Relaxed structures from a DFT study of the reaction Ge2H6(g) → Ge2H5* + H* (dissociative adsorption; Ge2H5 goes to the Ge atom and H to the Si atom) at the two atoms of one dimer (bare Si and bare Ge) on otherwise H-covered Si(001)-2×1

They can include metastable forms and reference structures, such as a clean host or a free molecule. Learned potentials proposed many of the starting structures, and made any amorphous part.

A slab (Ge3H52Si111), relaxed in r2SCAN+rVV10 with the first 64 atoms held:
166
Lattice="15.3748 0 0 0 15.3748 0 0 0 27.5" pbc="T T F"
H 1.922 0.789 6
H 5.766 0.789 6
H 9.609 0.789 6
H 13.453 0.789 6
H 1.922 3.055 6
H 5.766 3.055 6
H 9.609 3.055 6
H 13.453 3.055 6
H 1.922 4.633 6
H 5.766 4.633 6
H 9.609 4.633 6
H 13.453 4.633 6
H 1.922 6.899 6
H 5.766 6.899 6
H 9.609 6.899 6
H 13.453 6.899 6
H 1.922 8.476 6
H 5.766 8.476 6
H 9.609 8.476 6
H 13.453 8.476 6
H 1.922 10.742 6
H 5.766 10.742 6
H 9.609 10.742 6
H 13.453 10.742 6
H 1.922 12.32 6
H 5.766 12.32 6
H 9.609 12.32 6
H 13.453 12.32 6
H 1.922 14.586 6
H 5.766 14.586 6
H 9.609 14.586 6
H 13.453 14.586 6
Si 1.922 1.922 6.968
Si 5.766 1.922 6.968
Si 9.609 1.922 6.968
Si 13.453 1.922 6.968
Si 1.922 5.766 6.968
Si 5.766 5.766 6.968
Si 9.609 5.766 6.968
Si 13.453 5.766 6.968
Si 1.922 9.609 6.968
Si 5.766 9.609 6.968
Si 9.609 9.609 6.968
Si 13.453 9.609 6.968
Si 1.922 13.453 6.968
Si 5.766 13.453 6.968
Si 9.609 13.453 6.968
Si 13.453 13.453 6.968
Si 0 1.922 8.327
Si 3.844 1.922 8.327
Si 7.687 1.922 8.327
Si 11.531 1.922 8.327
Si 0 5.766 8.327
Si 3.844 5.766 8.327
Si 7.687 5.766 8.327
Si 11.531 5.766 8.327
Si 0 9.609 8.327
Si 3.844 9.609 8.327
Si 7.687 9.609 8.327
Si 11.531 9.609 8.327
Si 0 13.453 8.327
Si 3.844 13.453 8.327
Si 7.687 13.453 8.327
Si 11.531 13.453 8.327
Si 3.877 0 9.685
Si 7.656 0 9.683
Si 11.566 -0.001 9.683
Si 15.343 0 9.683
Si 3.874 3.844 9.684
Si 7.655 3.844 9.683
Si 11.565 3.844 9.685
Si 15.337 3.845 9.687
Si 3.874 7.687 9.683
Si 7.661 7.687 9.684
Si 11.57 7.687 9.684
Si 15.338 7.687 9.686
Si 3.872 11.532 9.682
Si 7.655 11.532 9.682
Si 11.565 11.531 9.684
Si 15.337 11.53 9.686
Si 1.923 0.001 10.959
Si 1.92 3.845 10.959
Si 9.609 3.844 10.957
Si 1.92 7.687 10.958
Si 9.615 7.684 10.959
Si 1.919 11.531 10.958
Si 9.609 11.532 10.955
Si 9.611 15.372 10.955
Si 5.768 -0.001 11.126
Si 13.456 -0.001 11.124
Si 5.765 3.841 11.122
Si 13.45 3.852 11.134
Si 5.767 7.686 11.117
Si 13.454 7.687 11.135
Si 5.763 11.537 11.119
Si 13.449 11.523 11.134
Si 1.923 1.923 12.275
Si 9.616 1.919 12.267
Si 1.919 5.767 12.276
Si 9.651 5.764 12.281
Si 1.917 9.609 12.274
Si 9.654 9.608 12.271
Si 1.921 13.453 12.274
Si 9.614 13.452 12.274
Si 5.767 1.923 12.527
Si 13.455 1.922 12.522
Si 5.761 5.767 12.52
Si 13.43 5.77 12.546
Si 5.754 9.609 12.511
Si 13.43 9.605 12.544
Si 5.768 13.453 12.53
Si 13.453 13.453 12.524
Si 7.799 5.744 13.746
Si 7.795 9.644 13.725
Si 0.109 1.923 13.768
Si 3.736 1.922 13.768
Si 7.803 1.92 13.759
Si 11.427 1.92 13.761
Si 0.102 5.768 13.766
Si 3.735 5.767 13.769
Si 11.415 5.84 13.821
Si 11.415 9.538 13.815
Si 0.1 9.608 13.764
Si 3.732 9.612 13.766
Si 11.426 13.448 13.768
Si 0.108 13.453 13.767
Si 3.735 13.454 13.767
Si 7.801 13.451 13.769
Si 8.66 7.701 14.714
Si 0.718 0 14.986
Si 3.126 0 14.987
Si 8.413 0.001 14.985
Si 10.821 0 14.982
Si 0.717 3.847 14.986
Si 3.126 3.844 14.987
Si 8.44 3.835 14.975
Si 10.849 3.857 14.966
Si 0.712 7.689 14.986
Si 3.12 7.69 14.983
Si 0.715 11.529 14.985
Si 3.123 11.533 14.986
Si 8.435 11.53 14.981
Si 10.844 11.51 14.972
Ge 11.024 7.693 15.404
H 7.763 7.94 16.227
H 0.185 0 16.381
H 3.662 0 16.381
H 7.875 0.006 16.379
H 11.352 0.004 16.378
H 0.187 3.843 16.383
H 3.667 3.848 16.381
H 7.879 3.829 16.362
H 11.361 3.816 16.37
H 0.187 7.689 16.384
H 3.654 7.695 16.38
H 0.184 11.531 16.381
H 3.661 11.529 16.38
H 7.878 11.497 16.367
H 11.348 11.534 16.379
H 6.078 6.153 16.59
Ge 7.034 7.054 17.359
H 9.788 5.374 17.655
H 6.266 8.147 18.098
Ge 8.789 5.995 18.609
H 8.134 4.931 19.48
H 9.448 7.056 19.475

A slab (Ge3H52Si111), relaxed in r2SCAN+rVV10 with the first 64 atoms held:
166
Lattice="15.3748 0 0 0 15.3748 0 0 0 27.5" pbc="T T F"
H 1.922 0.789 6
H 5.766 0.789 6
H 9.609 0.789 6
H 13.453 0.789 6
H 1.922 3.055 6
H 5.766 3.055 6
H 9.609 3.055 6
H 13.453 3.055 6
H 1.922 4.633 6
H 5.766 4.633 6
H 9.609 4.633 6
H 13.453 4.633 6
H 1.922 6.899 6
H 5.766 6.899 6
H 9.609 6.899 6
H 13.453 6.899 6
H 1.922 8.476 6
H 5.766 8.476 6
H 9.609 8.476 6
H 13.453 8.476 6
H 1.922 10.742 6
H 5.766 10.742 6
H 9.609 10.742 6
H 13.453 10.742 6
H 1.922 12.32 6
H 5.766 12.32 6
H 9.609 12.32 6
H 13.453 12.32 6
H 1.922 14.586 6
H 5.766 14.586 6
H 9.609 14.586 6
H 13.453 14.586 6
Si 1.922 1.922 6.968
Si 5.766 1.922 6.968
Si 9.609 1.922 6.968
Si 13.453 1.922 6.968
Si 1.922 5.766 6.968
Si 5.766 5.766 6.968
Si 9.609 5.766 6.968
Si 13.453 5.766 6.968
Si 1.922 9.609 6.968
Si 5.766 9.609 6.968
Si 9.609 9.609 6.968
Si 13.453 9.609 6.968
Si 1.922 13.453 6.968
Si 5.766 13.453 6.968
Si 9.609 13.453 6.968
Si 13.453 13.453 6.968
Si 0 1.922 8.327
Si 3.844 1.922 8.327
Si 7.687 1.922 8.327
Si 11.531 1.922 8.327
Si 0 5.766 8.327
Si 3.844 5.766 8.327
Si 7.687 5.766 8.327
Si 11.531 5.766 8.327
Si 0 9.609 8.327
Si 3.844 9.609 8.327
Si 7.687 9.609 8.327
Si 11.531 9.609 8.327
Si 0 13.453 8.327
Si 3.844 13.453 8.327
Si 7.687 13.453 8.327
Si 11.531 13.453 8.327
Si 3.878 0 9.685
Si 7.656 0 9.684
Si 11.566 0 9.683
Si 15.343 0 9.683
Si 3.874 3.844 9.684
Si 7.655 3.844 9.683
Si 11.564 3.844 9.684
Si 15.337 3.845 9.686
Si 3.874 7.687 9.683
Si 7.661 7.687 9.684
Si 11.569 7.687 9.684
Si 15.338 7.687 9.685
Si 3.873 11.532 9.683
Si 7.655 11.531 9.683
Si 11.565 11.531 9.684
Si 15.337 11.53 9.686
Si 1.923 0 10.959
Si 9.611 -0.001 10.957
Si 1.92 3.844 10.957
Si 9.609 3.843 10.957
Si 1.92 7.687 10.958
Si 9.615 7.686 10.959
Si 1.919 11.531 10.958
Si 9.608 11.532 10.956
Si 5.768 0 11.127
Si 13.456 0 11.124
Si 5.765 3.841 11.123
Si 13.449 3.851 11.133
Si 5.767 7.686 11.117
Si 13.454 7.687 11.133
Si 5.764 11.536 11.121
Si 13.449 11.524 11.132
Si 1.922 1.922 12.274
Si 9.616 1.921 12.271
Si 1.918 5.765 12.275
Si 9.65 5.765 12.277
Si 1.917 9.609 12.274
Si 9.653 9.608 12.274
Si 1.922 13.452 12.275
Si 9.615 13.453 12.272
Si 5.769 1.923 12.529
Si 13.453 1.922 12.523
Si 5.761 5.768 12.52
Si 13.429 5.769 12.542
Si 5.757 9.608 12.513
Si 13.429 9.606 12.541
Si 5.769 13.452 12.529
Si 13.453 13.453 12.524
Si 7.801 5.743 13.745
Si 7.796 9.639 13.732
Si 0.109 1.922 13.767
Si 3.736 1.921 13.767
Si 7.803 1.922 13.764
Si 11.427 1.924 13.766
Si 0.099 5.765 13.762
Si 3.734 5.764 13.768
Si 11.415 5.838 13.816
Si 11.416 9.536 13.816
Si 0.098 9.61 13.762
Si 3.733 9.611 13.767
Si 11.426 13.45 13.767
Si 0.108 13.453 13.767
Si 3.736 13.453 13.767
Si 7.802 13.452 13.767
Si 8.671 7.694 14.713
Si 0.717 0 14.986
Si 3.126 0 14.987
Si 8.414 0.001 14.986
Si 10.822 0 14.982
Si 0.714 3.847 14.985
Si 3.123 3.843 14.986
Si 8.441 3.839 14.98
Si 10.848 3.863 14.97
Si 0.703 7.688 14.981
Si 3.108 7.688 14.975
Si 0.714 11.528 14.985
Si 3.123 11.532 14.986
Si 8.439 11.532 14.978
Si 10.847 11.511 14.97
Ge 11.034 7.688 15.404
H 7.812 7.942 16.256
H 0.185 0 16.381
H 3.662 0 16.381
H 7.876 0.001 16.38
H 11.353 0 16.379
H 0.185 3.844 16.381
H 3.66 3.846 16.381
H 7.886 3.847 16.368
H 11.353 3.835 16.377
H 0.184 7.688 16.381
H 3.629 7.687 16.376
H 0.185 11.529 16.382
H 3.662 11.527 16.381
H 7.886 11.508 16.367
H 11.35 11.538 16.377
H 5.923 6.341 16.464
Ge 6.908 7.137 17.308
H 7.909 6.222 17.996
H 6.653 10.199 18.332
H 4.472 8.983 18.408
Ge 5.964 8.89 18.677
H 6.22 8.531 20.134
